Relaxed structures from a DFT study of these cases:
- isopropoxodimethylaluminium adsorbed on bare Co(0001)
- the reaction AlMe2(OiPr) → AlMe(OiPr)* + Me* (AlMe2(OiPr) = isopropoxodimethylaluminium) on bare Co(0001)
- the reaction AlMe2(OiPr) → C5H12AlO* + H* (by C-H scission; AlMe2(OiPr) = isopropoxodimethylaluminium) on bare Co(0001)
- the reaction AlMe2(OiPr) → AlCH3* + CH3* + C3H7O* (in which further bonds part too; AlMe2(OiPr) = isopropoxodimethylaluminium) on bare Co(0001)

They can include metastable forms and reference structures, such as a clean host or a free molecule. Learned potentials proposed many of the starting structures, and made any amorphous part.

A slab (AlC5Co64H13O, net moment 114.8 μB), relaxed in r2SCAN+rVV10 with the first 32 atoms held:
84
Lattice="9.8533 0 0 -4.9267 8.5332 0 0 0 27.5" pbc="T T F"
Co 0 1.422 6
Co 2.463 1.422 6
Co 4.927 1.422 6
Co 7.39 1.422 6
Co -1.232 3.556 6
Co 1.232 3.556 6
Co 3.695 3.556 6
Co 6.158 3.556 6
Co -2.463 5.689 6
Co 0 5.689 6
Co 2.463 5.689 6
Co 4.927 5.689 6
Co -3.695 7.822 6
Co -1.232 7.822 6
Co 1.232 7.822 6
Co 3.695 7.822 6
Co 1.232 0.711 8.001
Co 3.695 0.711 8.001
Co 6.158 0.711 8.001
Co 8.622 0.711 8.001
Co 0 2.844 8.001
Co 2.463 2.844 8.001
Co 4.927 2.844 8.001
Co 7.39 2.844 8.001
Co -1.232 4.978 8.001
Co 1.232 4.978 8.001
Co 3.695 4.978 8.001
Co 6.158 4.978 8.001
Co -2.463 7.111 8.001
Co 0 7.111 8.001
Co 2.463 7.111 8.001
Co 4.927 7.111 8.001
Co 3.691 3.556 10.05
Co -0.003 1.424 10.056
Co 2.461 1.424 10.056
Co 4.926 1.423 10.054
Co 7.383 1.428 10.054
Co -1.231 3.559 10.053
Co 1.229 3.558 10.053
Co 6.153 3.581 10.096
Co -2.486 5.678 10.107
Co -0.008 5.694 10.054
Co 2.462 5.694 10.05
Co 4.942 5.681 10.083
Co -3.692 7.827 10.053
Co -1.234 7.82 10.053
Co 1.227 7.824 10.068
Co 3.694 7.821 10.052
Co 1.224 0.706 11.974
Co 3.689 0.711 11.977
Co 6.155 0.713 11.988
Co 8.617 0.711 11.979
Co -0.006 2.843 11.968
Co 2.453 2.841 11.977
Co 4.9 2.826 11.971
Co 7.392 2.837 11.968
Co -1.204 4.984 11.999
Co 1.234 4.981 11.968
Co 3.673 4.977 11.965
Co -2.455 7.129 12
Co -0.004 7.118 11.989
Co 2.463 7.118 11.983
Co 4.924 7.112 11.964
Co 6.145 4.966 12.234
O 6.174 4.791 14.18
H 4.8 3.302 14.443
Al -2.217 5.832 14.355
H 3.646 5.49 14.575
H -0.525 3.81 14.682
H 0.278 5.363 14.939
H -3.533 8.05 14.861
C 5.244 4.116 15.042
C -0.665 4.824 15.064
H -1.802 8.277 15.127
C -2.623 7.561 15.216
C 4.15 5.076 15.457
H 6.781 2.847 15.861
H 4.567 5.907 16.031
H 3.399 4.566 16.065
H -0.855 4.739 16.144
C 5.992 3.514 16.212
H -2.758 7.35 16.287
H 5.308 2.944 16.843
H 6.444 4.3 16.825

A slab (AlC5Co64H13O, net moment 114.7 μB), relaxed in r2SCAN+rVV10 with the first 32 atoms held:
84
Lattice="9.8533 0 0 -4.9267 8.5332 0 0 0 27.5" pbc="T T F"
Co 0 1.422 6
Co 2.463 1.422 6
Co 4.927 1.422 6
Co 7.39 1.422 6
Co -1.232 3.556 6
Co 1.232 3.556 6
Co 3.695 3.556 6
Co 6.158 3.556 6
Co -2.463 5.689 6
Co 0 5.689 6
Co 2.463 5.689 6
Co 4.927 5.689 6
Co -3.695 7.822 6
Co -1.232 7.822 6
Co 1.232 7.822 6
Co 3.695 7.822 6
Co 1.232 0.711 8.001
Co 3.695 0.711 8.001
Co 6.158 0.711 8.001
Co 8.622 0.711 8.001
Co 0 2.844 8.001
Co 2.463 2.844 8.001
Co 4.927 2.844 8.001
Co 7.39 2.844 8.001
Co -1.232 4.978 8.001
Co 1.232 4.978 8.001
Co 3.695 4.978 8.001
Co 6.158 4.978 8.001
Co -2.463 7.111 8.001
Co 0 7.111 8.001
Co 2.463 7.111 8.001
Co 4.927 7.111 8.001
Co 0 1.425 10.049
Co 7.387 1.428 10.046
Co 3.689 3.538 10.033
Co 4.931 5.691 10.033
Co -3.692 7.826 10.049
Co 2.458 1.42 10.061
Co 4.925 1.423 10.052
Co -1.232 3.568 10.066
Co 1.233 3.572 10.073
Co 6.152 3.564 10.066
Co -2.461 5.681 10.081
Co -0.009 5.687 10.086
Co 2.445 5.713 10.094
Co -1.224 7.817 10.063
Co 1.239 7.806 10.11
Co 3.671 7.812 10.087
Co 3.702 4.942 11.928
Co 1.233 0.712 11.989
Co 3.694 0.713 11.974
Co 6.146 0.729 11.964
Co 8.626 0.735 11.963
Co 0.003 2.824 11.966
Co 2.471 2.852 11.984
Co 4.917 2.855 11.986
Co 7.38 2.86 11.966
Co 6.138 4.992 12.023
Co -2.485 7.13 11.973
Co -0.01 7.116 12.043
Co 4.96 7.101 11.963
Co -1.244 4.973 12.053
Co 1.249 4.967 12.074
Co 2.506 7.141 12.158
C -0.044 5.69 13.681
H -0.952 5.208 14.095
H 0.812 5.17 14.147
Al 3.965 5.848 14.086
H -0.028 6.719 14.091
H 8.245 0.678 14.259
O 2.843 7.211 14.273
H 5.813 0.434 14.588
C 2.945 8.454 14.979
C 6.496 0.348 15.441
H 4.889 3.947 15.493
C 4.628 4.985 15.71
H 4.939 8.095 15.729
H 6.541 1.322 15.931
H 5.531 5.483 16.078
H 1.157 8.15 16.142
C 3.947 8.353 16.111
H 3.89 4.995 16.518
H 8.954 0.779 16.625
H 3.642 7.595 16.835

A slab (AlC5Co64H13O, net moment 114.7 μB), relaxed in r2SCAN+rVV10 with the first 32 atoms held:
84
Lattice="9.8533 0 0 -4.9267 8.5332 0 0 0 27.5" pbc="T T F"
Co 0 1.422 6
Co 2.463 1.422 6
Co 4.927 1.422 6
Co 7.39 1.422 6
Co -1.232 3.556 6
Co 1.232 3.556 6
Co 3.695 3.556 6
Co 6.158 3.556 6
Co -2.463 5.689 6
Co 0 5.689 6
Co 2.463 5.689 6
Co 4.927 5.689 6
Co -3.695 7.822 6
Co -1.232 7.822 6
Co 1.232 7.822 6
Co 3.695 7.822 6
Co 1.232 0.711 8.001
Co 3.695 0.711 8.001
Co 6.158 0.711 8.001
Co 8.622 0.711 8.001
Co 0 2.844 8.001
Co 2.463 2.844 8.001
Co 4.927 2.844 8.001
Co 7.39 2.844 8.001
Co -1.232 4.978 8.001
Co 1.232 4.978 8.001
Co 3.695 4.978 8.001
Co 6.158 4.978 8.001
Co -2.463 7.111 8.001
Co 0 7.111 8.001
Co 2.463 7.111 8.001
Co 4.927 7.111 8.001
Co -0.007 1.416 10.04
Co 4.92 1.422 10.048
Co 1.231 3.56 10.036
Co 4.925 5.688 10.047
Co 1.232 7.822 10.047
Co 2.456 1.425 10.055
Co 7.391 1.447 10.086
Co 6.172 3.545 10.093
Co -1.26 3.572 10.123
Co 3.693 3.559 10.053
Co -2.452 5.685 10.085
Co -0.022 5.679 10.082
Co 2.456 5.692 10.057
Co -3.703 7.821 10.05
Co -1.235 7.826 10.053
Co 3.687 7.826 10.059
Co 0.021 2.823 11.95
Co 1.221 0.718 11.973
Co 3.682 0.724 11.972
Co 6.146 0.695 11.958
Co 8.631 0.707 11.981
Co 2.45 2.849 11.975
Co 4.897 2.846 11.962
Co 1.242 4.966 11.964
Co 3.691 4.983 11.981
Co 6.146 4.988 11.968
Co -2.483 7.136 11.962
Co 0.007 7.136 11.97
Co 2.465 7.109 11.985
Co 4.92 7.111 11.979
Co -1.216 5.015 12.139
Co 7.374 2.808 12.184
H 6.044 2.428 13.967
H -0.269 6.978 14.135
Al -1.055 3.361 14.231
O -1.18 5.14 14.181
C 6.948 2.623 14.565
H -2.66 7.226 14.715
C -0.725 6.296 14.886
H 7.153 1.684 15.089
H 1.288 2.901 15.248
H 0.287 1.45 15.252
H 6.623 3.387 15.285
C 0.274 2.532 15.415
H 1.196 5.46 15.393
C -1.919 7.003 15.49
C 0.351 5.942 15.889
H -1.618 7.945 15.953
H -2.393 6.372 16.246
H 0.711 6.849 16.38
H 0.019 2.708 16.467
H -0.038 5.267 16.655

A slab (AlC5Co64H13O, net moment 115.1 μB), relaxed in r2SCAN+rVV10 with the first 32 atoms held:
84
Lattice="9.8533 0 0 -4.9267 8.5332 0 0 0 27.5" pbc="T T F"
Co 0 1.422 6
Co 2.463 1.422 6
Co 4.927 1.422 6
Co 7.39 1.422 6
Co -1.232 3.556 6
Co 1.232 3.556 6
Co 3.695 3.556 6
Co 6.158 3.556 6
Co -2.463 5.689 6
Co 0 5.689 6
Co 2.463 5.689 6
Co 4.927 5.689 6
Co -3.695 7.822 6
Co -1.232 7.822 6
Co 1.232 7.822 6
Co 3.695 7.822 6
Co 1.232 0.711 8.001
Co 3.695 0.711 8.001
Co 6.158 0.711 8.001
Co 8.622 0.711 8.001
Co 0 2.844 8.001
Co 2.463 2.844 8.001
Co 4.927 2.844 8.001
Co 7.39 2.844 8.001
Co -1.232 4.978 8.001
Co 1.232 4.978 8.001
Co 3.695 4.978 8.001
Co 6.158 4.978 8.001
Co -2.463 7.111 8.001
Co 0 7.111 8.001
Co 2.463 7.111 8.001
Co 4.927 7.111 8.001
Co 2.464 5.692 10.048
Co 4.918 5.692 10.049
Co -3.697 7.817 10.047
Co 1.226 7.817 10.046
Co -0.026 1.415 10.097
Co 2.454 1.424 10.051
Co 4.929 1.423 10.051
Co 7.409 1.413 10.095
Co -1.234 3.558 10.056
Co 1.227 3.553 10.053
Co 3.691 3.559 10.066
Co 6.156 3.553 10.051
Co -2.467 5.689 10.053
Co -0.003 5.689 10.053
Co -1.235 7.823 10.055
Co 3.692 7.853 10.111
Co 1.23 0.709 11.962
Co 3.692 0.715 11.977
Co 6.155 0.708 11.961
Co 2.464 2.844 11.981
Co 4.92 2.844 11.98
Co 0.002 2.867 11.986
Co 7.382 2.865 11.982
Co -1.235 4.993 11.974
Co 1.23 4.982 11.968
Co 3.691 4.983 11.989
Co 6.155 4.98 11.966
Co -2.469 7.121 11.968
Co 0.001 7.121 11.969
Co 2.455 7.089 11.993
Co 4.93 7.088 11.994
Co 8.619 0.724 12.325
O 8.636 0.66 14.263
H -0.024 3.118 14.339
H 7.308 3.049 14.366
Al 3.686 7.38 14.35
H -3.567 7.137 14.751
H 1.088 7.213 14.778
H 5.442 5.629 15.11
H 1.886 5.676 15.119
H 0.911 1.893 15.228
C 0.003 2.499 15.25
C 5.364 6.719 15.161
C 2 6.762 15.177
C 8.62 1.63 15.324
H 6.463 1.773 15.27
C 7.335 2.429 15.276
H 7.267 3.109 16.128
H 0.05 3.184 16.099
H 2.059 7.03 16.242
H 5.323 6.997 16.225
H 8.646 1.053 16.26

A slab (AlC5Co64H13O, net moment 114.2 μB), relaxed in r2SCAN+rVV10 with the first 32 atoms held:
84
Lattice="9.8533 0 0 -4.9267 8.5332 0 0 0 27.5" pbc="T T F"
Co 0 1.422 6
Co 2.463 1.422 6
Co 4.927 1.422 6
Co 7.39 1.422 6
Co -1.232 3.556 6
Co 1.232 3.556 6
Co 3.695 3.556 6
Co 6.158 3.556 6
Co -2.463 5.689 6
Co 0 5.689 6
Co 2.463 5.689 6
Co 4.927 5.689 6
Co -3.695 7.822 6
Co -1.232 7.822 6
Co 1.232 7.822 6
Co 3.695 7.822 6
Co 1.232 0.711 8.001
Co 3.695 0.711 8.001
Co 6.158 0.711 8.001
Co 8.622 0.711 8.001
Co 0 2.844 8.001
Co 2.463 2.844 8.001
Co 4.927 2.844 8.001
Co 7.39 2.844 8.001
Co -1.232 4.978 8.001
Co 1.232 4.978 8.001
Co 3.695 4.978 8.001
Co 6.158 4.978 8.001
Co -2.463 7.111 8.001
Co 0 7.111 8.001
Co 2.463 7.111 8.001
Co 4.927 7.111 8.001
Co 7.385 1.419 10.036
Co 6.144 3.567 10.034
Co 2.459 5.694 10.048
Co -3.703 7.824 10.045
Co -0.01 1.448 10.092
Co 2.458 1.421 10.051
Co 4.925 1.43 10.059
Co 1.215 3.546 10.081
Co -1.206 3.572 10.109
Co 3.687 3.56 10.053
Co -2.463 5.676 10.06
Co -0.011 5.702 10.092
Co 4.925 5.694 10.063
Co -1.226 7.821 10.068
Co 1.215 7.821 10.075
Co 3.691 7.831 10.057
Co 7.357 2.849 11.943
Co -2.492 7.117 11.949
Co 1.235 0.695 11.969
Co 3.702 0.724 11.964
Co 6.161 0.717 11.984
Co 8.589 0.72 11.977
Co 2.489 2.843 11.971
Co 4.943 2.85 11.983
Co 1.253 4.965 11.958
Co 3.696 4.983 11.976
Co 6.158 4.959 11.99
Co 2.467 7.117 11.977
Co 4.917 7.105 11.979
Co -1.25 5.036 12.105
Co -0.012 7.109 12.069
Co 0.023 2.824 12.154
C -0.708 6.04 13.88
H -0.106 7.006 13.892
Al -1.718 3.607 14.087
O -0.124 2.852 14.236
H 1.329 0.561 14.412
H 2.593 2.741 14.41
H -1.597 6.336 14.449
H -0.077 5.42 14.532
H -0.209 0.42 15.285
C 0.778 0.886 15.308
C 0.673 2.397 15.333
C 2.033 3.065 15.299
H 1.945 4.153 15.265
H 6.347 4.573 15.631
C 7.198 3.901 15.772
H 1.324 0.521 16.181
H 0.146 2.702 16.248
H 2.623 2.788 16.175
H 6.8 2.955 16.153
H -2.01 4.326 16.546

A slab (AlC5Co64H13O, net moment 114.8 μB), relaxed in r2SCAN+rVV10 with the first 32 atoms held:
84
Lattice="9.8533 0 0 -4.9267 8.5332 0 0 0 27.5" pbc="T T F"
Co 0 1.422 6
Co 2.463 1.422 6
Co 4.927 1.422 6
Co 7.39 1.422 6
Co -1.232 3.556 6
Co 1.232 3.556 6
Co 3.695 3.556 6
Co 6.158 3.556 6
Co -2.463 5.689 6
Co 0 5.689 6
Co 2.463 5.689 6
Co 4.927 5.689 6
Co -3.695 7.822 6
Co -1.232 7.822 6
Co 1.232 7.822 6
Co 3.695 7.822 6
Co 1.232 0.711 8.001
Co 3.695 0.711 8.001
Co 6.158 0.711 8.001
Co 8.622 0.711 8.001
Co 0 2.844 8.001
Co 2.463 2.844 8.001
Co 4.927 2.844 8.001
Co 7.39 2.844 8.001
Co -1.232 4.978 8.001
Co 1.232 4.978 8.001
Co 3.695 4.978 8.001
Co 6.158 4.978 8.001
Co -2.463 7.111 8.001
Co 0 7.111 8.001
Co 2.463 7.111 8.001
Co 4.927 7.111 8.001
Co -1.235 3.559 10.049
Co -2.465 5.689 10.048
Co 4.927 5.698 10.048
Co 1.229 7.829 10.049
Co 0 1.423 10.06
Co 2.464 1.428 10.061
Co 4.916 1.443 10.094
Co 7.392 1.426 10.051
Co 3.706 3.544 10.092
Co 6.131 3.544 10.103
Co 1.23 3.56 10.054
Co 0.002 5.693 10.061
Co 2.465 5.689 10.05
Co -3.698 7.829 10.059
Co -1.233 7.826 10.055
Co 3.692 7.826 10.058
Co 1.224 0.713 11.993
Co 3.676 0.69 12
Co 6.162 0.705 11.965
Co 8.623 0.711 11.982
Co -0.001 2.845 11.974
Co 2.442 2.848 12
Co 7.417 2.845 11.975
Co -1.228 4.983 11.979
Co 1.233 4.978 11.975
Co 3.691 4.983 11.967
Co 6.162 5.001 11.971
Co -2.47 7.107 11.969
Co -0.002 7.114 11.972
Co 2.46 7.111 11.977
Co 4.921 7.119 11.977
Co 4.959 2.863 12.223
O 5.079 2.78 14.176
Al 3.462 2.004 14.328
H 7.102 3.007 14.372
H 6.011 5.232 14.522
H -0.547 8.062 14.673
H 2.144 4.233 14.815
H -2.296 8.139 14.915
C 3.566 0.158 15.043
C 6.199 3.134 14.998
H 1.116 2.824 15.101
C 2.139 3.201 15.175
C 6.086 4.587 15.406
H 6.361 1.151 15.828
H 5.192 4.744 16.016
H 6.965 4.9 15.974
H 3.726 0.284 16.125
C 6.289 2.184 16.173
H 2.403 3.227 16.243
H 5.407 2.281 16.813
H 7.171 2.412 16.774

A slab (AlC5Co64H13O, net moment 114.6 μB), relaxed in r2SCAN+rVV10 with the first 32 atoms held:
84
Lattice="9.8533 0 0 -4.9267 8.5332 0 0 0 27.5" pbc="T T F"
Co 0 1.422 6
Co 2.463 1.422 6
Co 4.927 1.422 6
Co 7.39 1.422 6
Co -1.232 3.556 6
Co 1.232 3.556 6
Co 3.695 3.556 6
Co 6.158 3.556 6
Co -2.463 5.689 6
Co 0 5.689 6
Co 2.463 5.689 6
Co 4.927 5.689 6
Co -3.695 7.822 6
Co -1.232 7.822 6
Co 1.232 7.822 6
Co 3.695 7.822 6
Co 1.232 0.711 8.001
Co 3.695 0.711 8.001
Co 6.158 0.711 8.001
Co 8.622 0.711 8.001
Co 0 2.844 8.001
Co 2.463 2.844 8.001
Co 4.927 2.844 8.001
Co 7.39 2.844 8.001
Co -1.232 4.978 8.001
Co 1.232 4.978 8.001
Co 3.695 4.978 8.001
Co 6.158 4.978 8.001
Co -2.463 7.111 8.001
Co 0 7.111 8.001
Co 2.463 7.111 8.001
Co 4.927 7.111 8.001
Co 7.378 1.432 10.04
Co 1.231 3.561 10.049
Co 4.928 5.679 10.045
Co 3.691 7.821 10.033
Co 0.02 1.412 10.079
Co 2.45 1.407 10.114
Co 4.913 1.42 10.064
Co -1.234 3.557 10.05
Co 3.695 3.558 10.053
Co 6.159 3.559 10.061
Co -2.469 5.707 10.069
Co -0.002 5.699 10.065
Co 2.465 5.696 10.066
Co -3.686 7.847 10.104
Co -1.225 7.823 10.077
Co 1.228 7.817 10.077
Co 3.712 0.715 12.04
Co 6.185 0.729 11.971
Co 8.584 0.705 11.951
Co 4.925 2.847 11.978
Co 7.387 2.839 11.986
Co -0.01 2.854 11.971
Co 2.476 2.865 11.968
Co -1.236 4.953 11.961
Co 1.242 4.986 11.969
Co 3.701 4.989 11.992
Co 6.15 4.989 11.985
Co 0.018 7.102 12.039
Co 2.484 7.126 12.018
Co 4.915 7.084 11.961
Co -2.475 7.097 12.058
Co 1.2 0.748 12.17
C -1.18 7.802 13.664
H 3.755 0.3 14.069
H -2.053 7.304 14.122
H -0.283 7.304 14.085
Al 4.529 8.231 14.08
O 1.04 0.719 14.263
H 0.167 3.248 14.489
H 2.38 2.169 14.757
C 1.494 1.697 15.208
C 0.434 2.758 15.432
H 2.776 7.041 15.496
C 3.659 7.642 15.728
H -0.471 2.317 15.859
H 0.8 3.528 16.115
H 2.638 0.228 16.305
H 4.335 7.025 16.328
H 3.341 8.485 16.349
C 1.893 1.001 16.497
H 1.022 0.536 16.963
H 2.315 1.721 17.201

A slab (AlC5Co64H13O, net moment 114.7 μB), relaxed in r2SCAN+rVV10 with the first 32 atoms held:
84
Lattice="9.8533 0 0 -4.9267 8.5332 0 0 0 27.5" pbc="T T F"
Co 0 1.422 6
Co 2.463 1.422 6
Co 4.927 1.422 6
Co 7.39 1.422 6
Co -1.232 3.555 6
Co 1.232 3.555 6
Co 3.695 3.555 6
Co 6.158 3.555 6
Co -2.463 5.689 6
Co 0 5.689 6
Co 2.463 5.689 6
Co 4.927 5.689 6
Co -3.695 7.822 6
Co -1.232 7.822 6
Co 1.232 7.822 6
Co 3.695 7.822 6
Co 1.232 0.711 8.001
Co 3.695 0.711 8.001
Co 6.158 0.711 8.001
Co 8.622 0.711 8.001
Co 0 2.844 8.001
Co 2.463 2.844 8.001
Co 4.927 2.844 8.001
Co 7.39 2.844 8.001
Co -1.232 4.978 8.001
Co 1.232 4.978 8.001
Co 3.695 4.978 8.001
Co 6.158 4.978 8.001
Co -2.463 7.111 8.001
Co 0 7.111 8.001
Co 2.463 7.111 8.001
Co 4.927 7.111 8.001
Co 7.385 1.419 10.046
Co 6.154 3.557 10.049
Co -3.699 7.821 10.048
Co 3.693 7.823 10.047
Co -0.003 1.442 10.076
Co 2.463 1.427 10.052
Co 4.925 1.424 10.054
Co -1.217 3.554 10.084
Co 1.208 3.561 10.112
Co 3.689 3.559 10.064
Co -2.461 5.684 10.053
Co 0.006 5.692 10.092
Co 2.454 5.682 10.061
Co 4.92 5.688 10.062
Co -1.222 7.82 10.071
Co 1.223 7.814 10.073
Co 1.25 0.704 11.961
Co 3.697 0.721 11.978
Co 6.146 0.702 11.972
Co 8.596 0.693 11.958
Co 2.482 2.844 11.993
Co 4.919 2.847 11.977
Co 7.368 2.852 11.953
Co -1.261 5.004 12.008
Co 3.711 4.972 12.016
Co 6.153 4.974 11.969
Co -2.483 7.126 11.967
Co 2.486 7.139 11.985
Co 4.939 7.11 11.976
Co -0.015 2.788 12.113
Co 1.26 4.99 12.11
Co -0.02 7.123 12.068
H 2.557 5.738 13.019
C -0.034 5.616 13.604
H -1.016 5.224 13.98
H 8.676 0.976 14.238
O -0.146 2.733 14.166
H 0.159 6.552 14.16
Al 1.06 4.018 14.31
H 1.211 0.526 14.758
C -0.63 1.633 14.942
C 0.515 0.844 15.541
H 7.436 2.709 15.468
H 2.967 3.21 15.804
C 2.267 4.049 15.837
H 2.86 4.967 15.836
C 8.234 2.153 15.964
H -4.788 8.482 16.041
H 1.062 1.446 16.27
H 7.787 1.325 16.518
H -1.118 2.814 16.677
H 1.731 3.996 16.79

A slab (AlC5Co64H13O, net moment 114.7 μB), relaxed in r2SCAN+rVV10 with the first 32 atoms held:
84
Lattice="9.8533 0 0 -4.9267 8.5332 0 0 0 27.5" pbc="T T F"
Co 0 1.422 6
Co 2.463 1.422 6
Co 4.927 1.422 6
Co 7.39 1.422 6
Co -1.232 3.556 6
Co 1.232 3.556 6
Co 3.695 3.556 6
Co 6.158 3.556 6
Co -2.463 5.689 6
Co 0 5.689 6
Co 2.463 5.689 6
Co 4.927 5.689 6
Co -3.695 7.822 6
Co -1.232 7.822 6
Co 1.232 7.822 6
Co 3.695 7.822 6
Co 1.232 0.711 8.001
Co 3.695 0.711 8.001
Co 6.158 0.711 8.001
Co 8.622 0.711 8.001
Co 0 2.844 8.001
Co 2.463 2.844 8.001
Co 4.927 2.844 8.001
Co 7.39 2.844 8.001
Co -1.232 4.978 8.001
Co 1.232 4.978 8.001
Co 3.695 4.978 8.001
Co 6.158 4.978 8.001
Co -2.463 7.111 8.001
Co 0 7.111 8.001
Co 2.463 7.111 8.001
Co 4.927 7.111 8.001
Co 2.465 1.419 10.043
Co 7.388 1.423 10.047
Co -0.004 1.446 10.079
Co 4.927 1.431 10.058
Co -1.214 3.56 10.084
Co 1.208 3.551 10.087
Co 3.693 3.569 10.067
Co 6.156 3.566 10.062
Co -2.467 5.683 10.071
Co -0.005 5.701 10.062
Co 2.468 5.684 10.058
Co 4.923 5.689 10.073
Co -3.701 7.82 10.057
Co -1.229 7.821 10.07
Co 1.227 7.818 10.065
Co 3.702 7.82 10.056
Co 1.248 0.699 11.956
Co 3.693 0.723 11.977
Co 6.155 0.712 11.975
Co 8.601 0.692 11.964
Co 4.924 2.835 11.989
Co 2.496 2.858 11.965
Co 7.381 2.858 11.956
Co -1.255 5 12.02
Co 1.258 4.999 11.996
Co 6.16 4.972 12.03
Co -2.472 7.132 11.975
Co -0.007 7.124 12.05
Co 2.472 7.131 11.961
Co 4.925 7.107 12.028
Co 0.001 2.787 12.121
Co 3.679 4.971 12.063
H 4.931 5.688 13.056
C 0.117 5.624 13.547
H -0.802 5.161 13.987
O 0.22 2.756 14.14
H 0.281 6.571 14.098
Al 1.376 4.109 14.22
H 8.878 1.133 14.426
H 1.355 0.501 14.953
C -0.357 1.804 15.044
H 7.829 3.095 15.478
C 0.733 0.989 15.709
H 3.117 5.211 15.712
H 3.246 3.46 15.84
C 2.535 4.287 15.777
C -1.258 2.535 16.019
H 0.297 0.216 16.345
H 1.37 1.627 16.326
H -0.676 3.233 16.628
H 8.099 1.83 16.688
H 1.969 4.313 16.714

A slab (AlC5Co64H13O, net moment 114.6 μB), relaxed in r2SCAN+rVV10 with the first 32 atoms held:
84
Lattice="9.8533 0 0 -4.9267 8.5332 0 0 0 27.5" pbc="T T F"
Co 0 1.422 6
Co 2.463 1.422 6
Co 4.927 1.422 6
Co 7.39 1.422 6
Co -1.232 3.556 6
Co 1.232 3.556 6
Co 3.695 3.556 6
Co 6.158 3.556 6
Co -2.463 5.689 6
Co 0 5.689 6
Co 2.463 5.689 6
Co 4.927 5.689 6
Co -3.695 7.822 6
Co -1.232 7.822 6
Co 1.232 7.822 6
Co 3.695 7.822 6
Co 1.232 0.711 8.001
Co 3.695 0.711 8.001
Co 6.158 0.711 8.001
Co 8.622 0.711 8.001
Co 0 2.844 8.001
Co 2.463 2.844 8.001
Co 4.927 2.844 8.001
Co 7.39 2.844 8.001
Co -1.232 4.978 8.001
Co 1.232 4.978 8.001
Co 3.695 4.978 8.001
Co 6.158 4.978 8.001
Co -2.463 7.111 8.001
Co 0 7.111 8.001
Co 2.463 7.111 8.001
Co 4.927 7.111 8.001
Co 4.922 1.417 10.044
Co 3.698 3.547 10.026
Co 2.461 5.69 10.05
Co 1.219 7.829 10.034
Co 0 1.416 10.055
Co 2.448 1.416 10.074
Co 7.386 1.432 10.065
Co -1.237 3.557 10.072
Co 1.235 3.566 10.053
Co 6.159 3.555 10.079
Co -2.465 5.692 10.09
Co -0.007 5.676 10.075
Co 4.949 5.706 10.076
Co -3.705 7.819 10.115
Co -1.248 7.813 10.062
Co 3.713 7.815 10.063
Co 0.043 2.836 11.949
Co 3.712 4.934 11.945
Co 3.718 0.722 11.964
Co 6.157 0.706 11.976
Co 8.585 0.717 11.962
Co 4.885 2.826 11.963
Co 2.46 2.866 11.988
Co 7.403 2.854 12.047
Co 6.158 4.931 12.04
Co 1.245 4.996 12.045
Co -2.421 7.117 12.047
Co 0.008 7.099 11.978
Co 2.423 7.138 11.964
Co 1.218 0.754 12.06
Co -1.233 4.971 12.051
Co 4.83 7.06 12.156
O -3.672 7.835 13.412
C -2.448 4.269 13.683
Al 2.853 5.865 13.921
H 7.398 3.236 14.089
H -1.562 4.764 14.125
H 6.516 4.768 14.116
H 3.014 0.666 14.906
H -1.496 7.478 14.907
C -3.617 7.888 14.853
H 9.151 0.13 14.962
H 0.566 1.365 15.02
H -3.888 6.882 15.201
C -2.205 8.217 15.29
C 0.292 0.36 15.353
C 2.855 5.862 15.873
H 2.293 5.004 16.252
H 3.869 5.798 16.277
H 2.392 6.77 16.268
H 0.251 0.347 16.445
H -2.141 8.235 16.38
